Relaxed structures from a DFT study of interstitial H in amorphous InGaZnO4

They can include metastable forms and reference structures, such as a clean host or a free molecule. Learned potentials proposed many of the starting structures, and made any amorphous part.

A periodic cell (24 Ga, 24 In, 96 O and 24 Zn atoms), relaxed in r2SCAN:
168
Lattice="12.9591 0 0 0 12.9591 0 0 0 12.9591" pbc="T T T"
O 7.584 0.486 0.134
Zn 1.292 10.194 0.204
O 10.43 0.646 0.256
O 3.385 5.738 0.265
Zn 11.43 9.844 0.342
In 5.428 6.161 0.395
In 10.246 2.681 0.574
In 12.124 6.932 0.846
O 7.521 6.739 1.02
O 0.468 0.953 1.109
Zn 8.782 8.306 1.132
Zn 11.865 12.729 1.093
O 2.862 9.67 1.161
O 9.552 4.511 1.259
O 10.708 8.373 1.296
O 12.726 10.993 1.26
O 6.689 2.603 1.549
In 2.54 4.305 1.561
In 4.397 11.057 1.578
O 3.506 12.927 1.608
O 6.119 9.586 1.731
O 8.956 11.419 1.688
Ga 7.118 0.861 1.896
O 4.011 2.935 2.031
Zn 1.658 12.652 2.079
O 0.908 6.995 2.151
O 5.646 5.404 2.337
O 0.651 3.964 2.4
Ga 7.373 10.827 2.362
O 6.184 12.303 2.405
O 10.964 2.539 2.587
In 2.327 8.361 2.64
Ga 5.618 3.577 2.679
Ga 3.683 1.336 2.838
O 11.534 6.018 2.854
Ga 7.655 6.418 2.891
In 12.905 2.05 3.045
O 8.499 0.965 3.117
O 4.186 7.659 3.115
O 8.834 7.84 3.087
O 11.731 12.566 3.13
Ga 0.399 5.593 3.227
Ga 12.6 10.918 3.196
Zn 9.856 12.495 3.203
In 10.214 4.375 3.264
O 1.447 11.208 3.323
Zn 10.714 7.905 3.404
O 1.934 1.281 3.472
O 2.854 5.205 3.542
O 8.286 4.934 3.817
O 4.213 10.727 3.808
Ga 4.58 5.98 3.885
In 5.52 9.042 3.879
O 11.935 9.379 3.907
O 5.064 1.318 4.085
O 7.251 10.201 4.055
O 6.482 7.074 4.229
Zn 5.196 12.326 4.412
O 5.397 4.125 4.485
O 1.96 8.874 4.643
Ga 2.441 10.816 4.904
In 8.067 1.052 5.081
O 12.93 1.725 5.131
O 0.508 5.528 5.055
O 9.466 12.064 5.163
O 10.873 4.04 5.322
Zn 7.196 4.513 5.314
Ga 1.747 1.145 5.418
O 3.033 12.619 5.377
O 11.125 7.191 5.481
In 2.379 4.73 5.588
Zn 8.182 10.679 5.585
O 4.026 6.227 5.75
In 12.859 8.919 5.744
O 6.734 12.48 5.735
In 4.872 2.536 5.921
O 2.756 2.691 5.861
Ga 11.806 5.501 5.881
Ga 7.13 7.678 5.88
O 0.591 10.923 5.894
O 7.086 2.655 6.025
O 5.678 8.79 6.101
Zn 11.453 2.327 6.187
In 3.056 8.085 6.321
O 8.528 8.829 6.397
O 9.587 1.461 6.571
O 3.293 10.182 6.631
O 7.004 5.988 6.681
Ga 10.155 7.953 6.857
Ga 9.946 12.568 6.875
O 1.126 7.884 7.085
O 11.301 9.34 7.222
O 1.361 0.359 7.258
Ga 0.148 11.87 7.348
O 4.742 1.014 7.449
In 3.345 12.179 7.435
O 4.781 4.12 7.547
Ga 5.241 5.938 7.461
Ga 6.297 12.798 7.491
Zn 8.096 2.391 7.709
O 2.038 5.028 7.679
O 12.138 5.485 7.677
O 11.531 12.73 7.691
O 8.723 11.64 7.933
O 4.213 7.428 8.049
O 12.408 2.445 8.103
In 5.205 9.457 8.076
O 9.569 6.854 8.178
O 5.279 11.492 8.177
Zn 8.556 9.758 8.423
O 7.165 0.932 8.648
Zn 1.32 1.714 8.641
Zn 8.049 5.693 8.565
In 0.826 6.532 8.591
Ga 3.286 4.148 8.67
Ga 12.157 4.081 8.826
O 8.346 3.82 8.874
O 6.982 9.002 9.122
Zn 11.843 9.536 9.077
O 0.138 11.019 9.056
O 6.164 6.058 9.212
Zn 11.6 0.991 9.268
O 2.913 2.485 9.313
O 2.723 12.34 9.399
In 4.831 1.519 9.565
Zn 8.523 12.898 9.606
O 12.291 7.705 9.747
O 9.84 1.378 9.816
O 9.916 9.287 9.866
O 4.053 9.441 9.87
O 10.796 4.371 10.051
O 0.439 4.644 10.105
In 10.326 7.04 10.146
Ga 9.378 3.132 10.22
O 3.837 5.114 10.192
In 4.039 7.382 10.182
Ga 1.112 12.035 10.244
O 2.002 7.024 10.346
O 0.325 0.808 10.413
Zn 5.856 4.589 10.434
Zn 7.001 7.598 10.42
O 5.942 2.727 10.74
O 8.451 6.395 10.725
O 5.017 12.933 10.835
In 3.862 11.221 10.864
O 8.19 11.774 11.156
Zn 0.546 7.717 11.32
Ga 9.094 10.11 11.299
In 2.196 5.096 11.542
Ga 12.033 4.805 11.562
O 1.87 11.336 11.738
O 5.469 7.619 11.776
O 8.806 3.225 11.956
Zn 6.402 12.412 11.956
O 10.781 6.159 12.119
In 0.652 1.943 12.246
O 10.39 11.013 12.248
O 11.916 3.128 12.317
O 6.541 4.791 12.291
O 0.387 5.864 12.439
O 8.078 9.069 12.394
Zn 6.832 2.796 12.467
O 5.195 10.917 12.531
O 2.098 3.306 12.604
In 8.611 5.409 12.602
O 0.031 8.748 12.738
Zn 6.144 9.236 12.708
Ga 9.153 12.335 12.919

A periodic cell (24 Ga, 1 H, 24 In, 96 O and 24 Zn atoms, charge -1), relaxed in r2SCAN:
169
Lattice="12.9591 0 0 0 12.9591 0 0 0 12.9591" pbc="T T T"
O 7.561 0.613 0.023
O 10.489 0.645 0.1
Zn 1.15 10.178 0.192
O 3.338 5.694 0.29
In 5.374 6.124 0.384
In 10.278 2.664 0.557
Zn 11.267 9.701 0.55
In 12.035 6.831 0.949
Zn 8.646 8.397 0.981
O 0.446 0.899 1.101
O 2.749 9.693 1.135
Zn 11.822 12.694 1.074
O 7.655 6.738 1.196
O 9.68 4.523 1.254
O 12.585 10.93 1.298
O 6.651 2.542 1.533
O 10.527 8.184 1.516
In 2.536 4.222 1.577
In 4.35 11.032 1.563
O 3.463 12.895 1.623
O 5.968 9.563 1.716
O 8.816 11.842 1.716
Ga 7.179 0.794 1.86
O 3.977 2.849 2.099
Zn 1.628 12.621 2.106
O 0.816 6.994 2.221
H 8.53 9.432 2.22
O 5.524 5.323 2.267
Ga 7.429 10.694 2.285
O 6.19 12.251 2.307
O 0.617 3.915 2.39
O 10.936 2.462 2.592
In 2.221 8.403 2.633
Ga 5.611 3.517 2.674
Ga 3.68 1.245 2.91
O 11.509 5.942 2.986
Ga 7.657 6.314 3.004
In 12.884 1.993 3.062
O 4.061 7.67 3.092
O 11.734 12.624 3.131
O 8.458 1.132 3.169
Ga 12.52 10.929 3.24
Zn 9.852 12.698 3.222
In 10.174 4.292 3.307
Ga 0.426 5.533 3.272
O 1.38 11.164 3.323
O 1.903 1.238 3.503
O 2.786 5.177 3.54
Zn 10.62 7.824 3.583
O 8.139 4.65 3.686
Ga 4.528 5.985 3.823
O 4.16 10.728 3.803
In 5.433 9.009 3.901
O 11.82 9.415 3.965
O 5.064 1.189 4.14
O 6.296 6.964 4.107
O 8.768 7.398 4.138
O 7.054 10.367 4.066
Zn 5.451 12.176 4.291
O 5.346 4.063 4.469
O 1.892 8.869 4.66
Ga 2.437 10.818 4.891
In 8.031 1.1 5.12
O 0.519 5.444 5.1
O 12.893 1.728 5.16
O 9.475 12.09 5.155
Zn 7.139 4.474 5.31
O 10.828 4.053 5.378
O 2.933 12.601 5.414
Ga 1.7 1.125 5.461
Zn 8.198 10.671 5.514
In 2.41 4.709 5.622
O 11.267 7.236 5.582
Ga 7.43 7.641 5.571
O 4.002 6.232 5.712
In 12.858 8.936 5.767
O 6.793 12.485 5.792
In 4.846 2.481 5.914
O 2.735 2.664 5.891
Ga 11.819 5.492 5.914
O 0.604 10.929 5.934
O 5.911 8.707 6.033
O 7.036 2.655 6.095
Zn 11.431 2.331 6.231
In 3.015 8.058 6.319
O 8.622 8.956 6.461
O 9.559 1.487 6.602
O 7.082 6.011 6.574
O 3.381 10.131 6.572
Ga 10.204 8.017 6.888
Ga 9.923 12.585 6.878
O 1.126 7.914 7.146
O 1.337 0.374 7.312
O 11.352 9.392 7.276
Ga 5.317 5.992 7.359
Ga 0.126 11.884 7.372
In 3.356 12.135 7.42
O 4.729 0.989 7.468
O 4.803 4.17 7.501
Ga 6.296 12.791 7.526
O 2.064 5.062 7.714
O 12.16 5.492 7.711
O 11.523 12.784 7.668
Zn 8.07 2.412 7.757
O 4.255 7.438 7.994
In 5.314 9.404 7.981
O 8.748 11.701 8.006
O 12.425 2.467 8.13
O 9.604 6.875 8.173
O 5.29 11.449 8.155
Zn 8.575 9.782 8.384
Zn 8.062 5.739 8.482
In 0.834 6.552 8.64
O 7.125 0.956 8.697
Zn 1.359 1.746 8.656
Ga 3.351 4.2 8.672
O 8.354 3.865 8.884
Ga 12.179 4.096 8.857
Zn 11.85 9.534 9.137
O 0.084 11.054 9.086
O 6.21 6.096 9.159
O 7.022 9.051 9.167
Zn 11.61 1.008 9.268
O 2.952 2.532 9.311
O 2.708 12.275 9.377
In 4.868 1.556 9.566
Zn 8.54 12.941 9.614
O 9.85 1.426 9.813
O 12.295 7.701 9.807
O 4.123 9.421 9.815
O 9.925 9.299 9.874
O 10.813 4.409 10.072
O 0.456 4.665 10.139
In 4.051 7.381 10.136
Ga 9.388 3.18 10.229
O 3.874 5.151 10.21
In 10.322 7.037 10.156
Ga 1.106 12.033 10.25
O 0.343 0.814 10.418
Zn 5.95 4.647 10.417
O 2 7.051 10.411
Zn 7.058 7.656 10.481
O 5.951 2.786 10.747
O 8.465 6.378 10.757
In 3.862 11.187 10.816
O 4.978 12.943 10.811
O 8.195 11.805 11.159
Ga 9.018 10.105 11.258
Zn 0.509 7.669 11.424
Ga 12.046 4.814 11.591
In 2.203 5.089 11.554
O 1.835 11.272 11.725
O 5.431 7.576 11.796
O 8.83 3.251 11.969
Zn 6.363 12.451 11.951
O 10.788 6.17 12.152
O 7.926 8.961 12.182
In 0.658 1.917 12.259
O 11.939 3.124 12.308
O 6.59 4.821 12.318
O 10.222 10.855 12.427
Zn 6.85 2.767 12.479
O 0.384 5.845 12.506
O 5.165 10.938 12.499
O 2.11 3.275 12.593
In 8.646 5.41 12.648
Zn 6.015 9.223 12.704
O 12.835 8.683 12.829
Ga 9.125 12.394 12.877

A periodic cell (24 Ga, 1 H, 24 In, 96 O and 24 Zn atoms, charge -1), relaxed in HSE06:
169
Lattice="12.9591 0 0 0 12.9591 0 0 0 12.9591" pbc="T T T"
O 7.535 0.607 0.029
O 10.468 0.648 0.128
Zn 1.161 10.168 0.192
O 3.344 5.682 0.275
In 5.374 6.104 0.366
Zn 11.286 9.713 0.538
In 10.291 2.667 0.553
In 12.048 6.853 0.938
Zn 8.648 8.395 0.975
O 0.441 0.914 1.11
Zn 11.819 12.707 1.097
O 9.665 4.501 1.247
O 7.673 6.728 1.197
O 2.736 9.698 1.177
O 12.601 10.935 1.297
O 6.641 2.537 1.543
O 10.54 8.193 1.502
In 2.549 4.235 1.571
In 4.337 11.032 1.577
O 3.456 12.889 1.638
O 5.949 9.574 1.719
O 8.781 11.841 1.714
Ga 7.175 0.791 1.867
O 3.971 2.853 2.083
Zn 1.621 12.635 2.132
O 0.819 7.004 2.222
H 8.517 9.435 2.222
O 5.51 5.331 2.253
Ga 7.404 10.694 2.287
O 6.178 12.259 2.321
O 0.644 3.93 2.385
O 10.968 2.49 2.579
Ga 5.598 3.528 2.661
In 2.228 8.393 2.655
Ga 3.677 1.256 2.901
O 11.513 5.941 2.958
Ga 7.672 6.332 3.006
In 12.904 2.03 3.063
O 4.062 7.686 3.127
O 11.701 12.592 3.129
O 8.45 1.122 3.182
Ga 12.515 10.921 3.236
Zn 9.823 12.661 3.235
In 10.185 4.298 3.292
Ga 0.422 5.541 3.26
O 1.361 11.187 3.354
O 1.907 1.254 3.504
O 2.805 5.18 3.537
Zn 10.625 7.831 3.578
O 8.171 4.68 3.692
Ga 4.535 5.994 3.824
O 4.158 10.73 3.813
In 5.428 9.02 3.92
O 11.832 9.412 3.978
O 5.037 1.201 4.147
O 6.301 6.968 4.1
O 8.766 7.423 4.136
O 7.053 10.357 4.068
Zn 5.442 12.191 4.293
O 5.352 4.065 4.456
O 1.887 8.87 4.666
Ga 2.428 10.815 4.901
In 8.026 1.105 5.123
O 12.904 1.728 5.146
O 0.526 5.432 5.081
O 9.471 12.066 5.165
Zn 7.139 4.476 5.294
O 10.85 4.052 5.357
O 2.92 12.599 5.43
Ga 1.709 1.136 5.462
Zn 8.221 10.634 5.499
In 2.417 4.722 5.613
O 11.27 7.22 5.584
Ga 7.43 7.639 5.568
O 3.995 6.245 5.714
In 12.86 8.941 5.778
O 6.788 12.514 5.785
In 4.846 2.489 5.909
O 2.743 2.683 5.877
Ga 11.836 5.484 5.907
O 5.922 8.709 6.036
O 0.613 10.913 5.972
O 7.032 2.658 6.087
Zn 11.438 2.328 6.221
In 3.011 8.061 6.326
O 8.633 8.933 6.47
O 9.554 1.476 6.584
O 7.081 6.013 6.568
O 3.372 10.121 6.569
Ga 10.213 7.989 6.892
Ga 9.919 12.582 6.875
O 1.127 7.897 7.136
O 1.338 0.384 7.315
O 11.356 9.362 7.281
Ga 5.326 5.997 7.364
Ga 0.129 11.899 7.38
In 3.354 12.124 7.417
O 4.722 1.001 7.475
O 4.799 4.183 7.493
Ga 6.277 12.805 7.511
O 11.525 12.8 7.643
O 2.067 5.067 7.705
O 12.173 5.48 7.703
Zn 8.062 2.404 7.752
O 4.269 7.444 7.996
In 5.328 9.399 7.985
O 8.779 11.686 8.015
O 12.428 2.474 8.141
O 5.285 11.44 8.101
O 9.612 6.871 8.194
Zn 8.586 9.768 8.388
Zn 8.073 5.722 8.474
In 0.833 6.549 8.631
O 7.131 0.94 8.681
Zn 1.36 1.747 8.667
Ga 3.352 4.207 8.662
O 8.379 3.852 8.878
Ga 12.183 4.101 8.863
Zn 11.843 9.535 9.138
O 0.052 11.081 9.1
O 6.226 6.084 9.156
O 7.024 9.048 9.165
Zn 11.616 1.006 9.261
O 2.961 2.54 9.302
O 2.698 12.241 9.363
In 4.854 1.552 9.57
Zn 8.545 12.93 9.605
O 9.858 1.416 9.819
O 12.286 7.693 9.797
O 4.144 9.42 9.819
O 9.921 9.298 9.9
O 10.825 4.389 10.081
O 0.457 4.676 10.14
In 4.039 7.388 10.131
Ga 9.4 3.167 10.229
O 3.865 5.161 10.201
In 10.317 7.051 10.173
Ga 1.104 12.033 10.253
O 0.358 0.816 10.44
Zn 5.936 4.641 10.421
O 2 7.051 10.394
Zn 7.053 7.649 10.482
O 5.932 2.776 10.745
O 8.477 6.393 10.789
In 3.85 11.177 10.813
O 4.979 12.915 10.772
O 8.192 11.81 11.168
Ga 9.008 10.113 11.272
Zn 0.494 7.65 11.407
In 2.203 5.091 11.549
Ga 12.05 4.815 11.593
O 1.841 11.252 11.71
O 5.414 7.566 11.796
Zn 6.346 12.44 11.946
O 8.837 3.246 11.964
O 10.803 6.169 12.15
O 7.908 8.977 12.188
In 0.66 1.925 12.275
O 11.95 3.128 12.316
O 6.595 4.815 12.316
O 10.205 10.859 12.442
Zn 6.858 2.756 12.474
O 0.389 5.849 12.502
O 5.133 10.94 12.505
O 2.101 3.285 12.587
In 8.647 5.398 12.652
Zn 5.996 9.225 12.705
O 12.843 8.683 12.813
Ga 9.11 12.4 12.885

A periodic cell (24 Ga, 1 H, 24 In, 96 O and 24 Zn atoms, charge +1), relaxed in r2SCAN:
169
Lattice="12.9591 0 0 0 12.9591 0 0 0 12.9591" pbc="T T T"
O 7.566 0.423 0.159
O 10.433 0.608 0.201
Zn 1.158 10.202 0.212
O 3.322 5.721 0.273
In 5.352 6.162 0.369
Zn 11.277 9.801 0.523
In 10.254 2.638 0.578
Zn 8.76 8.262 0.73
In 12.034 6.915 1.007
O 0.482 0.924 1.099
O 2.772 9.704 1.128
Zn 11.852 12.742 1.105
O 7.668 6.77 1.197
O 9.643 4.49 1.298
O 12.611 10.968 1.325
O 6.656 2.575 1.518
In 2.546 4.182 1.47
O 10.444 8.343 1.586
In 4.372 11.03 1.569
O 3.51 12.908 1.636
O 6.102 9.586 1.673
O 8.979 11.416 1.711
Ga 7.093 0.84 1.904
O 4.011 2.891 2.05
Zn 1.663 12.636 2.089
O 0.649 3.922 2.329
O 5.542 5.371 2.259
Ga 7.367 10.817 2.325
O 0.732 7.085 2.35
O 6.191 12.272 2.464
O 10.95 2.452 2.601
In 2.251 8.429 2.634
Ga 5.626 3.568 2.677
Ga 3.682 1.309 2.872
O 11.549 5.809 2.996
Ga 7.642 6.31 2.992
O 8.478 1.004 3.114
In 12.903 2.023 3.067
O 4.102 7.695 3.061
Zn 9.849 12.548 3.216
O 11.737 12.667 3.16
Ga 0.734 5.498 3.292
Ga 12.556 11.005 3.271
O 1.422 11.172 3.319
In 10.105 4.192 3.356
O 1.927 1.249 3.499
O 2.733 5.217 3.511
Zn 10.203 8.504 3.604
O 8.091 4.639 3.681
H 11.398 6.484 3.684
Ga 4.529 6.016 3.824
O 4.21 10.683 3.787
In 5.523 9.01 3.868
O 7.471 9.945 3.913
O 11.725 9.561 4.018
O 5.072 1.296 4.104
O 6.315 6.97 4.133
O 8.799 7.369 4.119
O 5.312 4.122 4.463
Zn 5.101 12.313 4.453
O 1.878 8.856 4.661
Ga 2.424 10.793 4.913
In 8.011 1.019 5.075
O 0.544 5.374 5.111
O 9.396 12.065 5.142
O 12.932 1.75 5.16
Zn 7.117 4.481 5.322
Ga 1.74 1.142 5.447
O 10.818 4.032 5.395
O 3.048 12.591 5.375
O 11.321 7.182 5.528
Ga 7.457 7.671 5.573
Zn 8.04 10.686 5.557
In 2.446 4.723 5.69
O 3.993 6.265 5.699
O 6.706 12.388 5.726
In 12.861 8.907 5.75
In 4.866 2.517 5.929
O 2.761 2.679 5.888
Ga 11.857 5.437 5.943
O 0.608 10.928 5.891
O 7.051 2.623 6.034
O 6.004 8.842 6.014
Zn 11.444 2.297 6.232
In 3.011 8.071 6.347
O 8.686 8.912 6.446
O 9.556 1.459 6.551
O 7.093 6.03 6.563
O 3.366 10.144 6.561
Ga 9.92 12.562 6.846
Ga 10.254 7.942 6.868
O 1.126 7.908 7.157
O 1.379 0.359 7.26
O 11.385 9.331 7.258
Ga 0.134 11.884 7.337
O 4.75 0.981 7.439
Ga 5.349 6.002 7.383
In 3.365 12.136 7.438
O 4.805 4.194 7.49
Ga 6.314 12.769 7.503
O 11.531 12.793 7.613
Zn 8.119 2.398 7.701
O 12.17 5.469 7.738
O 2.085 5.091 7.758
O 4.308 7.464 7.991
In 5.353 9.417 7.997
O 8.715 11.687 7.953
O 12.438 2.474 8.149
O 9.639 6.828 8.17
O 5.291 11.455 8.162
Zn 8.612 9.743 8.329
Zn 8.102 5.694 8.424
O 7.141 0.958 8.647
Zn 1.375 1.73 8.641
Ga 3.37 4.206 8.695
In 0.818 6.561 8.663
O 8.386 3.838 8.856
Ga 12.167 4.09 8.913
O 0.087 11.057 9.047
O 6.27 6.075 9.145
Zn 11.865 9.524 9.119
Zn 11.61 0.995 9.246
O 7.057 9.062 9.175
O 2.976 2.525 9.285
O 2.699 12.304 9.384
In 4.891 1.547 9.546
Zn 8.542 12.947 9.588
O 9.86 1.424 9.806
O 12.29 7.7 9.843
O 9.938 9.283 9.821
O 4.129 9.45 9.81
O 10.799 4.44 10.132
In 4.023 7.423 10.144
Ga 9.386 3.169 10.236
O 0.434 4.689 10.189
O 3.892 5.189 10.211
In 10.328 7.016 10.163
Ga 1.09 12.026 10.238
O 0.336 0.809 10.401
Zn 5.946 4.655 10.414
O 1.984 7.078 10.434
Zn 7.052 7.609 10.414
O 5.959 2.79 10.737
O 8.485 6.405 10.822
In 3.846 11.209 10.825
O 4.997 12.943 10.802
O 8.195 11.819 11.128
Ga 9.036 10.139 11.165
In 2.186 5.12 11.529
Zn 0.487 7.68 11.463
Ga 12.037 4.834 11.669
O 1.815 11.255 11.711
O 5.449 7.597 11.773
Zn 6.382 12.434 11.923
O 8.801 3.221 11.979
In 0.645 1.922 12.232
O 7.953 9.049 12.178
O 11.92 3.122 12.339
O 6.572 4.846 12.324
O 10.781 6.208 12.258
O 10.285 10.88 12.302
Zn 6.799 2.825 12.478
O 2.119 3.271 12.516
O 5.144 10.949 12.513
O 0.382 5.87 12.57
Zn 6.034 9.256 12.644
In 8.641 5.364 12.664
O 12.816 8.691 12.892
Ga 9.138 12.297 12.919

A periodic cell (24 Ga, 1 H, 24 In, 96 O and 24 Zn atoms, charge +1), relaxed in HSE06:
169
Lattice="12.9591 0 0 0 12.9591 0 0 0 12.9591" pbc="T T T"
O 7.544 0.42 0.165
O 10.412 0.609 0.228
O 3.328 5.696 0.247
Zn 1.167 10.19 0.205
In 5.347 6.135 0.344
Zn 11.302 9.804 0.512
In 10.271 2.637 0.57
Zn 8.771 8.25 0.722
In 12.058 6.92 0.996
O 0.475 0.935 1.103
Zn 11.849 12.751 1.124
O 7.696 6.755 1.202
O 2.757 9.706 1.166
O 9.636 4.463 1.289
O 12.627 10.972 1.322
In 2.553 4.178 1.448
O 6.641 2.578 1.524
O 10.466 8.338 1.569
In 4.353 11.028 1.577
O 3.5 12.9 1.648
O 6.074 9.603 1.684
O 8.938 11.42 1.72
Ga 7.09 0.848 1.91
O 3.999 2.888 2.038
Zn 1.654 12.647 2.108
O 5.513 5.379 2.24
O 0.677 3.928 2.322
O 0.746 7.082 2.343
Ga 7.33 10.831 2.337
O 6.173 12.293 2.469
O 10.98 2.47 2.588
Ga 5.602 3.581 2.658
In 2.249 8.428 2.658
Ga 3.677 1.311 2.868
O 11.556 5.809 2.976
Ga 7.666 6.335 2.999
O 8.462 1.006 3.133
In 12.921 2.051 3.068
O 4.09 7.71 3.1
Zn 9.822 12.532 3.225
O 11.708 12.639 3.156
In 10.124 4.195 3.339
Ga 0.765 5.499 3.284
Ga 12.552 11 3.265
O 1.406 11.194 3.347
O 1.928 1.261 3.5
O 2.743 5.216 3.506
Zn 10.235 8.495 3.583
O 8.135 4.679 3.691
H 11.42 6.468 3.676
Ga 4.53 6.024 3.822
O 4.204 10.689 3.793
In 5.505 9.018 3.888
O 7.419 9.976 3.93
O 11.747 9.554 4.026
O 5.043 1.302 4.115
O 6.317 6.975 4.12
O 8.79 7.418 4.114
O 5.318 4.123 4.447
Zn 5.108 12.318 4.448
O 1.869 8.861 4.668
Ga 2.413 10.796 4.924
In 8.012 1.02 5.087
O 12.941 1.749 5.148
O 0.555 5.365 5.096
O 9.391 12.06 5.154
Zn 7.118 4.479 5.298
Ga 1.748 1.151 5.449
O 10.841 4.033 5.375
O 3.035 12.593 5.391
O 11.32 7.171 5.526
Ga 7.451 7.679 5.569
Zn 8.047 10.684 5.564
In 2.452 4.734 5.689
O 3.982 6.274 5.698
O 6.708 12.415 5.734
In 12.864 8.915 5.764
In 4.865 2.521 5.924
O 2.769 2.695 5.877
Ga 11.873 5.433 5.932
O 0.614 10.918 5.927
O 7.044 2.623 6.027
O 5.995 8.828 6.022
Zn 11.453 2.298 6.223
In 3.012 8.075 6.35
O 9.551 1.454 6.543
O 7.092 6.033 6.55
O 8.686 8.9 6.456
O 3.353 10.137 6.558
Ga 9.921 12.563 6.849
Ga 10.254 7.925 6.864
O 1.132 7.893 7.146
O 1.38 0.369 7.265
O 11.387 9.303 7.262
Ga 0.138 11.898 7.347
Ga 5.36 6.008 7.387
In 3.36 12.126 7.434
O 4.741 0.997 7.454
O 4.801 4.208 7.478
Ga 6.288 12.788 7.499
O 11.536 12.808 7.596
Zn 8.107 2.389 7.701
O 12.182 5.462 7.727
O 2.084 5.091 7.752
O 4.318 7.464 7.995
In 5.363 9.412 8.005
O 8.752 11.671 7.966
O 5.282 11.445 8.114
O 12.439 2.482 8.161
O 9.643 6.832 8.185
Zn 8.621 9.729 8.341
Zn 8.115 5.676 8.392
O 7.149 0.942 8.639
Zn 1.374 1.737 8.647
Ga 3.373 4.214 8.683
In 0.817 6.56 8.651
O 8.411 3.829 8.848
Ga 12.17 4.098 8.913
O 6.295 6.06 9.138
Zn 11.855 9.525 9.119
O 0.062 11.077 9.058
Zn 11.616 0.995 9.244
O 7.054 9.057 9.176
O 2.981 2.536 9.28
O 2.694 12.276 9.373
In 4.865 1.541 9.561
Zn 8.549 12.935 9.584
O 9.867 1.416 9.814
O 12.282 7.69 9.833
O 4.142 9.447 9.813
O 9.934 9.283 9.85
O 10.809 4.428 10.134
In 4.01 7.43 10.141
Ga 9.4 3.16 10.233
O 0.435 4.697 10.186
O 3.889 5.199 10.198
In 10.324 7.024 10.172
Ga 1.091 12.024 10.239
O 0.349 0.807 10.421
Zn 5.938 4.647 10.411
O 1.984 7.072 10.414
Zn 7.047 7.594 10.409
O 5.937 2.78 10.736
In 3.838 11.198 10.822
O 4.998 12.916 10.773
O 8.503 6.438 10.871
O 8.195 11.821 11.141
Ga 9.03 10.143 11.188
Zn 0.475 7.656 11.446
In 2.186 5.115 11.513
Ga 12.044 4.832 11.667
O 1.822 11.237 11.696
O 5.433 7.586 11.774
Zn 6.368 12.415 11.925
O 8.811 3.22 11.971
In 0.645 1.922 12.241
O 7.943 9.071 12.202
O 11.93 3.121 12.339
O 6.583 4.842 12.317
O 10.804 6.201 12.261
O 10.27 10.884 12.327
Zn 6.811 2.82 12.469
O 2.109 3.273 12.5
O 5.115 10.943 12.518
O 0.395 5.867 12.562
In 8.648 5.351 12.671
Zn 6.022 9.252 12.654
O 12.827 8.685 12.877
Ga 9.121 12.301 12.935
